Relaxed surfaces of Ba2PrPt (P4/nmm)

Miller indices refer to the conventional cell with roughly a = 4.2 Å, c = 20.1 Å. A slab's termination, or an adsorbate's site, needn't be the most stable one. Unless it was free, the lattice is the bulk crystal's, which may come from another functional.

A (001) slab (4 Ba, 2 Pr and 2 Pt atoms, net moment 0.1 μB), relaxed in r2SCAN+rVV10 with the first 3 atoms held:
8
Lattice="4.2102 0 0 0 4.2102 0 0 0 32.2304" pbc="T T F"
Ba 1.053 1.053 15.094
Pt 1.053 1.053 18.132
Pr 3.158 3.158 18.38
Ba 1.053 1.053 7.948
Ba 3.158 3.158 11.445
Pr 1.053 1.053 21.059
Pt 3.158 3.158 21.289
Ba 3.158 3.158 24.263

A (001) slab (4 Ba, 2 Pr and 2 Pt atoms, net moment 0.9 μB), relaxed in r2SCAN+rVV10:
8
Lattice="4.2102 0 0 0 4.2102 0 0 0 32.3046" pbc="T T F"
Ba 3.158 3.158 7.975
Ba 1.053 1.053 11.526
Pt 1.053 1.053 14.57
Pr 3.158 3.158 14.826
Pr 1.053 1.053 17.47
Pt 3.158 3.158 17.725
Ba 3.158 3.158 20.768
Ba 1.053 1.053 24.323
